Relaxed structures: P-4m2 AlGaAs2(100) [zincblende (110)] on Pca21 HfO2(110)

3 cells of AlGaAs2(100) on 2 of HfO2(110), with [011] along [1-10]; the film is strained by +4.4% and +2.8% in the plane and −1.7% along its normal. The learned potential PET-MAD placed the film on the substrate, for up to three pairs of terminations. DFT then relaxed up to 6 Å on each side of the interface, with the rest of the substrate held and the rest of the film rigid, and the same atoms of each slab alone.

The strained slab of P-4m2 AlGaAs2(100) [zincblende (110)] alone (18 Al, 36 As and 18 Ga atoms), relaxed in r2SCAN+rVV10:
72
Lattice="0 7.2403 0 -10.0742 0 0 0 0 35.84" pbc="T T F"
As -9.138 0.416 6.942
As -5.781 2.829 6.942
As -2.422 5.242 6.943
Al -6.787 0.678 7.58
Al -3.43 3.091 7.58
Al -0.071 5.506 7.58
Ga -9.898 1.539 9.008
Ga -6.54 3.952 9.008
Ga -3.182 6.365 9.008
As -2.329 1.506 9.064
As -9.045 3.92 9.064
As -5.686 6.333 9.064
As -9.061 0.335 11.026
Al -6.546 0.352 11.045
As -5.703 2.748 11.025
Al -3.189 2.766 11.045
Al -9.904 5.179 11.045
As -2.345 5.162 11.026
As -2.338 1.527 13.002
Ga -9.902 1.556 13.002
As -9.054 3.94 13.002
Ga -6.544 3.969 13.002
As -5.696 6.354 13.002
Ga -3.186 6.383 13.002
As -9.037 0.326 14.966
Al -6.535 0.359 14.966
As -5.679 2.74 14.966
Al -3.176 2.772 14.966
Al -9.892 5.186 14.966
As -2.321 5.153 14.966
As -2.338 1.527 16.929
Ga -9.902 1.556 16.929
As -9.054 3.94 16.929
Ga -6.544 3.969 16.929
As -5.696 6.354 16.929
Ga -3.186 6.383 16.929
As -9.037 0.326 18.893
Al -6.535 0.359 18.893
As -5.679 2.74 18.893
Al -3.176 2.772 18.893
Al -9.892 5.186 18.893
As -2.321 5.153 18.893
As -2.338 1.527 20.856
Ga -9.902 1.556 20.856
As -9.054 3.94 20.856
Ga -6.544 3.969 20.856
As -5.696 6.354 20.856
Ga -3.186 6.383 20.856
As -9.037 0.326 22.82
Al -6.535 0.359 22.82
As -5.679 2.74 22.82
Al -3.176 2.772 22.82
Al -9.892 5.186 22.82
As -2.321 5.153 22.82
Ga -9.901 1.573 24.769
As -2.345 1.558 24.799
As -9.061 3.972 24.799
Ga -6.543 3.987 24.769
As -5.703 6.385 24.799
Ga -3.185 6.4 24.769
As -9.034 0.311 26.745
As -5.676 2.724 26.745
As -2.318 5.138 26.745
Al -6.535 0.353 26.828
Al -3.176 2.767 26.828
Al -9.893 5.18 26.828
Ga -0.063 1.903 28.229
Ga -6.779 4.317 28.229
Ga -3.421 6.73 28.229
As -2.416 1.644 28.891
As -9.132 4.057 28.891
As -5.774 6.471 28.891

The interface (18 Al, 36 As, 18 Ga, 40 Hf and 80 O atoms), relaxed in r2SCAN+rVV10:
192
Lattice="0 7.2403 0 -10.0742 0 0 0 0 56" pbc="T T F"
O -7.279 5.448 7.322
O -2.242 5.448 7.322
Hf -7.733 3.586 8.088
Hf -2.696 3.586 8.088
O -8.729 1.646 8.209
O -6.272 1.599 8.206
O -3.692 1.646 8.209
O -1.235 1.599 8.206
Hf -7.48 7.216 8.256
Hf -2.443 7.216 8.256
O -9.501 4.338 8.367
O -4.464 4.338 8.367
O -8.838 6.777 9.709
O -3.801 6.777 9.709
Hf -10.068 1.331 9.831
Hf -5.031 1.331 9.831
O -6.934 4.017 9.793
O -1.897 4.017 9.793
O -6.289 6.713 9.863
O -1.252 6.713 9.863
Hf -10.07 5.002 10.149
Hf -5.033 5.002 10.149
O -9.409 3.06 10.67
O -4.372 3.06 10.67
O -6.886 1.602 11.025
O -1.849 1.602 11.025
Hf -7.582 6.926 11.607
Hf -2.545 6.926 11.607
Hf -7.568 3.368 11.738
Hf -2.531 3.368 11.738
O -9.385 0.696 11.915
O -4.348 0.696 11.915
O -8.808 5.207 11.861
O -3.771 5.207 11.861
O -6.296 5.075 11.963
O -1.259 5.075 11.963
O -6.862 0.195 13.411
O -1.824 0.195 13.411
O -8.813 3.036 13.376
O -3.776 3.036 13.376
O -6.295 2.921 13.486
O -1.258 2.921 13.486
Hf -10.071 4.745 13.632
Hf -5.034 4.745 13.632
Hf -10.071 1.247 13.76
Hf -5.034 1.247 13.76
O -9.38 6.545 14.266
O -4.343 6.545 14.266
O -6.862 5.05 14.698
O -1.824 5.05 14.698
Hf -7.553 3.107 15.204
Hf -2.515 3.107 15.204
Hf -7.553 6.85 15.332
Hf -2.515 6.85 15.332
O -8.813 1.434 15.478
O -3.776 1.434 15.478
O -6.295 1.319 15.588
O -1.258 1.319 15.588
O -9.38 4.16 15.553
O -4.343 4.16 15.553
O -6.862 3.668 17.029
O -1.824 3.668 17.029
O -8.813 6.509 16.993
O -3.776 6.509 16.993
O -6.295 6.394 17.103
O -1.258 6.394 17.103
Hf -10.071 0.978 17.249
Hf -5.034 0.978 17.249
Hf -10.071 4.721 17.377
Hf -5.034 4.721 17.377
O -9.38 2.778 17.883
O -4.343 2.778 17.883
O -6.862 1.283 18.315
O -1.824 1.283 18.315
Hf -7.553 6.581 18.821
Hf -2.515 6.581 18.821
Hf -7.553 3.083 18.949
Hf -2.515 3.083 18.949
O -8.813 4.907 19.095
O -3.776 4.907 19.095
O -9.38 0.393 19.17
O -4.343 0.393 19.17
O -6.295 4.792 19.205
O -1.258 4.792 19.205
O -8.813 2.711 20.562
O -3.772 2.785 20.625
O -1.856 7.132 20.633
O -6.283 2.652 20.682
O -6.84 7.171 20.651
O -1.265 2.585 20.867
Hf -10.061 4.415 20.873
Hf -5.026 4.436 20.855
Hf -0.012 0.876 21.011
Hf -5.013 1.026 20.97
O -9.323 6.188 21.412
O -4.398 6.287 21.49
O -6.734 4.755 22.002
O -1.748 4.766 22.089
Hf -7.597 2.768 22.386
Hf -2.656 6.492 22.517
O -8.802 1.077 22.646
Hf -7.547 6.601 22.576
O -3.757 1.25 22.726
Hf -2.344 2.842 22.68
O -9.368 3.751 22.712
O -6.249 1.147 22.85
O -1.228 0.684 22.959
O -4.217 3.929 22.96
O -8.928 5.955 24.026
O -7.26 3.563 24.208
O -6.227 6.306 24.199
O -1.235 3.074 24.289
O -3.527 6.484 24.298
Hf -4.945 0.643 24.385
Hf -5.489 4.435 24.424
Hf -0.073 0.211 24.612
Hf -9.622 4.156 24.689
O -8.649 1.101 25.404
O -5.084 2.426 25.445
O -0.854 5.598 25.444
As -1.411 0.948 26.939
As -4.556 5.425 26.907
Al -1.989 5.811 26.856
As -8.093 3.567 27.04
Al -8.964 1.282 27.136
Al -5.556 3.103 27.081
Ga -5.519 6.766 28.849
Ga -2.161 2.155 28.911
As -1.309 4.515 28.861
As -8.011 6.987 28.853
As -4.658 1.903 28.96
Ga -8.908 4.648 29.004
As -1.292 0.881 30.847
Al -2.156 5.734 30.835
Al -8.847 0.937 30.859
As -8.016 3.32 30.879
Al -5.525 3.274 30.858
As -4.66 5.643 30.861
As -4.661 2.079 32.821
Ga -2.151 2.108 32.821
Ga -8.867 4.522 32.821
As -1.303 4.492 32.821
As -8.019 6.906 32.821
Ga -5.508 6.935 32.821
Al -8.857 0.911 34.785
As -1.286 0.878 34.784
As -8.002 3.292 34.784
Al -5.499 3.324 34.785
As -4.644 5.705 34.784
Al -2.141 5.738 34.785
As -4.661 2.079 36.748
Ga -2.151 2.108 36.748
Ga -8.867 4.522 36.748
As -1.303 4.492 36.748
As -8.019 6.906 36.748
Ga -5.508 6.935 36.748
Al -8.857 0.911 38.712
As -1.286 0.878 38.712
As -8.002 3.292 38.712
Al -5.499 3.324 38.712
As -4.644 5.705 38.712
Al -2.141 5.738 38.712
As -4.661 2.079 40.675
Ga -2.151 2.108 40.675
Ga -8.867 4.522 40.675
As -1.303 4.492 40.675
As -8.019 6.906 40.675
Ga -5.508 6.935 40.675
Al -8.857 0.911 42.639
As -1.286 0.878 42.639
As -8.002 3.292 42.639
Al -5.499 3.324 42.639
As -4.644 5.705 42.639
Al -2.141 5.738 42.639
As -4.667 2.111 44.617
Ga -2.15 2.126 44.588
Ga -8.866 4.539 44.588
As -1.309 4.524 44.617
As -8.025 6.937 44.617
Ga -5.508 6.953 44.588
Al -8.857 0.906 46.646
As -1.283 0.863 46.564
As -7.999 3.276 46.564
Al -5.499 3.319 46.646
As -4.641 5.69 46.564
Al -2.141 5.733 46.646
Ga -5.744 0.042 48.047
Ga -2.386 2.456 48.047
Ga -9.102 4.869 48.047
As -4.739 2.196 48.709
As -1.381 4.609 48.709
As -8.097 7.023 48.709

The interface (18 Al, 36 As, 18 Ga, 40 Hf and 80 O atoms), relaxed in r2SCAN+rVV10:
192
Lattice="0 7.2403 0 -10.0742 0 0 0 0 56" pbc="T T F"
O -7.279 5.448 7.178
O -2.242 5.448 7.178
Hf -7.733 3.586 7.944
Hf -2.696 3.586 7.944
O -8.729 1.646 8.065
O -6.272 1.599 8.063
O -3.692 1.646 8.065
O -1.235 1.599 8.063
Hf -7.48 7.216 8.112
Hf -2.443 7.216 8.112
O -9.501 4.338 8.224
O -4.464 4.338 8.224
O -8.838 6.777 9.566
O -3.801 6.777 9.566
Hf -10.068 1.331 9.688
Hf -5.031 1.331 9.688
O -6.934 4.017 9.65
O -1.897 4.017 9.65
O -6.289 6.713 9.719
O -1.252 6.713 9.719
Hf -10.07 5.002 10.006
Hf -5.033 5.002 10.006
O -9.409 3.06 10.527
O -4.372 3.06 10.527
O -6.886 1.602 10.882
O -1.849 1.602 10.882
Hf -7.582 6.926 11.464
Hf -2.545 6.926 11.464
Hf -7.568 3.368 11.595
Hf -2.531 3.368 11.595
O -8.808 5.207 11.718
O -3.771 5.207 11.718
O -9.385 0.696 11.771
O -4.348 0.696 11.771
O -6.296 5.075 11.82
O -1.259 5.075 11.82
O -8.813 3.036 13.233
O -3.776 3.036 13.233
O -6.862 0.195 13.268
O -1.824 0.195 13.268
O -6.295 2.921 13.343
O -1.258 2.921 13.343
Hf -10.071 4.745 13.489
Hf -5.034 4.745 13.489
Hf -10.071 1.247 13.616
Hf -5.034 1.247 13.616
O -9.38 6.545 14.123
O -4.343 6.545 14.123
O -6.862 5.05 14.555
O -1.824 5.05 14.555
Hf -7.553 3.107 15.061
Hf -2.515 3.107 15.061
Hf -7.553 6.85 15.189
Hf -2.515 6.85 15.189
O -8.813 1.434 15.335
O -3.776 1.434 15.335
O -6.295 1.319 15.445
O -1.258 1.319 15.445
O -9.38 4.16 15.409
O -4.343 4.16 15.409
O -8.813 6.509 16.85
O -3.776 6.509 16.85
O -6.862 3.668 16.885
O -1.824 3.668 16.885
O -6.295 6.394 16.96
O -1.258 6.394 16.96
Hf -10.071 0.978 17.106
Hf -5.034 0.978 17.106
Hf -10.071 4.721 17.234
Hf -5.034 4.721 17.234
O -9.38 2.778 17.74
O -4.343 2.778 17.74
O -6.862 1.283 18.172
O -1.824 1.283 18.172
Hf -7.553 6.581 18.678
Hf -2.515 6.581 18.678
Hf -7.553 3.083 18.806
Hf -2.515 3.083 18.806
O -9.38 0.393 19.027
O -4.343 0.393 19.027
O -8.813 4.907 18.952
O -3.776 4.907 18.952
O -6.295 4.792 19.062
O -1.258 4.792 19.062
O -8.796 2.766 20.502
O -3.771 2.755 20.463
O -6.89 7.074 20.484
O -1.8 7.052 20.466
O -6.301 2.684 20.649
O -1.244 2.703 20.612
Hf -10.021 4.453 20.722
Hf -4.998 4.45 20.725
Hf -5.109 0.925 20.826
Hf -0.019 0.944 20.836
O -4.321 6.291 21.233
O -9.359 6.277 21.324
O -6.598 4.793 22.137
O -1.521 4.807 22.14
Hf -2.468 2.81 22.348
Hf -7.478 2.79 22.401
O -1.411 0.953 22.493
Hf -2.661 6.558 22.455
O -6.423 0.837 22.585
O -3.925 1.303 22.628
O -4.041 4.096 22.64
Hf -7.715 6.476 22.607
O -8.916 1.253 22.653
O -9.073 4.048 22.768
O -4.096 6.422 23.899
O -6.189 2.832 23.986
O -1.309 2.931 24.01
O -9.108 6.336 24.108
Hf -0.25 0.771 24.226
Hf -5.232 4.675 24.225
Hf -0.399 4.766 24.165
O -1.562 6.393 24.247
Hf -5.258 0.739 24.278
O -6.501 6.364 24.444
O -4.134 4.207 25.678
O -10.048 1.39 25.948
As -4.087 0.254 26.888
As -0.71 4.766 26.933
As -7.345 2.644 26.993
Ga -3.24 5.026 27.079
Ga -9.78 2.516 27.377
Ga -6.441 0.484 27.575
Al -3.26 1.41 28.946
Al -9.995 6.121 28.881
Al -6.537 3.747 29.004
As -4.063 3.781 29.04
As -7.489 6.092 29.01
As -0.781 1.223 29.11
As -4.097 0.133 30.929
As -0.712 4.93 30.929
Ga -6.609 0.147 30.987
Ga -9.968 2.539 30.997
As -7.456 2.536 30.968
Ga -3.216 4.987 30.992
Al -3.247 1.345 32.934
As -0.744 1.312 32.934
As -4.102 3.726 32.934
Al -6.605 3.759 32.934
As -7.46 6.139 32.934
Al -9.963 6.172 32.934
Ga -6.596 0.129 34.897
As -4.085 0.1 34.897
Ga -9.954 2.542 34.897
As -7.443 2.513 34.897
As -0.727 4.927 34.897
Ga -3.238 4.956 34.897
Al -3.247 1.345 36.861
As -0.744 1.312 36.861
As -4.102 3.726 36.861
Al -6.605 3.759 36.861
As -7.46 6.139 36.861
Al -9.963 6.172 36.861
Ga -6.596 0.129 38.824
As -4.085 0.1 38.824
Ga -9.954 2.542 38.824
As -7.443 2.513 38.824
As -0.727 4.927 38.824
Ga -3.238 4.956 38.824
Al -3.247 1.345 40.788
As -0.744 1.312 40.788
As -4.102 3.726 40.788
Al -6.605 3.759 40.788
As -7.46 6.139 40.788
Al -9.963 6.172 40.788
Ga -6.596 0.129 42.752
As -4.085 0.1 42.751
Ga -9.954 2.542 42.752
As -7.443 2.513 42.751
As -0.727 4.927 42.751
Ga -3.238 4.956 42.752
Al -3.233 1.345 44.707
As -0.724 1.317 44.72
As -4.082 3.73 44.72
Al -6.591 3.759 44.707
As -7.44 6.143 44.72
Al -9.949 6.172 44.707
Ga -6.602 0.115 46.742
As -4.092 0.087 46.683
Ga -9.96 2.528 46.742
As -7.45 2.5 46.683
Ga -3.244 4.942 46.742
As -0.734 4.914 46.683
Al -2.997 1.66 48.187
Al -6.355 4.074 48.187
Al -9.713 6.487 48.187
As -0.641 1.407 48.813
As -3.999 3.821 48.813
As -7.357 6.234 48.813

The strained slab of P-4m2 AlGaAs2(100) [zincblende (110)] alone (18 Al, 36 As and 18 Ga atoms), relaxed in r2SCAN+rVV10:
72
Lattice="0 7.2403 0 -10.0742 0 0 0 0 35.84" pbc="T T F"
As -4.033 0.21 6.944
As -7.391 2.623 6.945
As -0.674 5.037 6.945
Ga -6.385 0.471 7.612
Ga -9.743 2.885 7.612
Ga -3.027 5.298 7.612
Al -3.264 1.332 9.006
Al -6.622 3.745 9.006
Al -9.98 6.158 9.006
As -0.768 1.285 9.09
As -4.127 3.698 9.09
As -7.484 6.112 9.09
As -4.093 0.122 11.035
As -7.451 2.535 11.035
As -0.735 4.949 11.035
Ga -6.613 0.134 11.066
Ga -9.971 2.548 11.066
Ga -3.254 4.961 11.066
Al -3.265 1.334 13.017
As -0.762 1.301 13.016
Al -6.623 3.747 13.017
As -4.12 3.715 13.016
As -7.478 6.128 13.016
Al -9.981 6.161 13.017
Ga -6.613 0.118 14.98
As -4.103 0.089 14.98
Ga -9.971 2.531 14.98
As -7.461 2.502 14.98
Ga -3.255 4.945 14.98
As -0.745 4.915 14.98
Al -3.265 1.334 16.944
As -0.762 1.301 16.944
Al -6.623 3.747 16.944
As -4.12 3.715 16.944
As -7.478 6.128 16.944
Al -9.981 6.161 16.944
Ga -6.613 0.118 18.907
As -4.103 0.089 18.907
Ga -9.971 2.531 18.907
As -7.461 2.502 18.907
Ga -3.255 4.945 18.907
As -0.745 4.915 18.907
Al -3.265 1.334 20.871
As -0.762 1.301 20.871
Al -6.623 3.747 20.871
As -4.12 3.715 20.871
As -7.478 6.128 20.871
Al -9.981 6.161 20.871
Ga -6.613 0.118 22.834
As -4.103 0.089 22.834
Ga -9.971 2.531 22.834
As -7.461 2.502 22.834
Ga -3.255 4.945 22.834
As -0.745 4.915 22.834
Al -3.251 1.334 24.79
As -0.741 1.305 24.803
Al -6.609 3.748 24.79
As -4.099 3.719 24.803
As -7.457 6.132 24.803
Al -9.967 6.161 24.79
Ga -6.619 0.104 26.825
As -4.109 0.075 26.766
Ga -9.977 2.517 26.825
As -7.467 2.489 26.766
Ga -3.261 4.931 26.825
As -0.751 4.902 26.766
Al -3.015 1.649 28.27
Al -6.373 4.062 28.27
Al -9.731 6.476 28.27
As -0.658 1.396 28.896
As -4.016 3.81 28.896
As -7.375 6.223 28.896
